Relaxed structures: GaP/Al0.3125Ga0.6875P on AlP(001)

Each layer is strained to the substrate's lattice, and an alloy is one quasirandom cell.

A superlattice of the two layers (Al9Ga39P48), relaxed in r2SCAN:
96
Lattice="7.7258 0 0 0 7.7258 0 0 0 32.5164" pbc="T T T"
Ga 0.002 0 0.676
Ga 3.861 0 0.677
Ga 0.002 3.863 0.677
Ga 3.861 3.863 0.678
P 5.795 0 2.029
P 1.931 3.864 2.032
P 5.795 3.863 2.029
P 1.931 7.724 2.031
Ga 1.931 1.931 3.382
Ga 5.795 1.931 3.382
Ga 1.931 5.795 3.384
Ga 5.795 5.795 3.383
P 0 1.931 4.735
P 3.863 1.931 4.735
P 0 5.794 4.736
P 3.863 5.794 4.736
Ga 0 0 6.089
Ga 3.863 0 6.089
Ga 0 3.863 6.089
Ga 3.863 3.863 6.089
P 1.931 0 7.441
P 5.794 0 7.441
P 1.931 3.863 7.441
P 5.794 3.863 7.441
Ga 1.931 1.931 8.794
Ga 5.795 1.931 8.794
Ga 1.931 5.795 8.794
Ga 5.795 5.794 8.794
P 0 1.931 10.147
P 3.863 1.931 10.146
P 0 5.795 10.147
P 3.863 5.794 10.146
Ga 0 0 11.5
Ga 3.863 0 11.499
Ga 0 3.863 11.499
Ga 3.863 3.863 11.498
P 1.933 0 12.852
P 5.793 0 12.853
P 1.932 3.862 12.85
P 5.794 3.863 12.851
Ga 1.932 1.933 14.205
Ga 5.793 1.933 14.205
Ga 1.933 5.793 14.203
Ga 5.794 5.793 14.205
P 0 1.931 15.564
P 3.863 1.931 15.564
P 0.002 5.795 15.561
P 3.862 5.795 15.562
Al 0 3.865 16.915
Ga 3.862 3.865 16.918
Al 0 7.725 16.918
Al 3.863 7.725 16.922
P 1.931 0 18.275
P 5.795 0 18.275
P 1.931 3.863 18.275
P 5.795 3.862 18.274
Ga 1.933 1.933 19.636
Al 5.793 1.931 19.633
Ga 1.933 5.793 19.633
Ga 5.793 5.793 19.633
P 0 1.933 20.988
P 3.864 1.931 20.99
P 0 5.793 20.986
P 3.864 5.794 20.987
Ga 0.001 3.865 22.343
Ga 3.862 3.865 22.343
Ga 0.002 7.724 22.343
Ga 3.862 7.724 22.342
P 1.933 -0.001 23.699
P 1.932 3.863 23.698
P 5.794 3.864 23.696
P 5.794 7.725 23.697
Al 1.931 1.933 25.054
Ga 5.793 1.933 25.051
Ga 1.933 5.793 25.05
Ga 5.794 5.793 25.052
P -0.001 1.931 26.411
P 3.862 1.931 26.412
P 0.001 5.795 26.41
P 3.862 5.796 26.41
Al 3.865 -0.001 27.771
Ga 3.863 3.866 27.768
Al 7.724 3.865 27.765
Al 7.725 7.724 27.768
P 1.931 0 29.124
P 1.93 3.863 29.124
P 5.794 3.864 29.126
P 5.795 7.724 29.127
Ga 1.933 1.933 30.485
Al 5.793 1.931 30.482
Ga 1.933 5.793 30.484
Ga 5.793 5.792 30.486
P 0 1.933 31.837
P 3.863 1.932 31.839
P 0.001 5.793 31.839
P 3.862 5.794 31.84
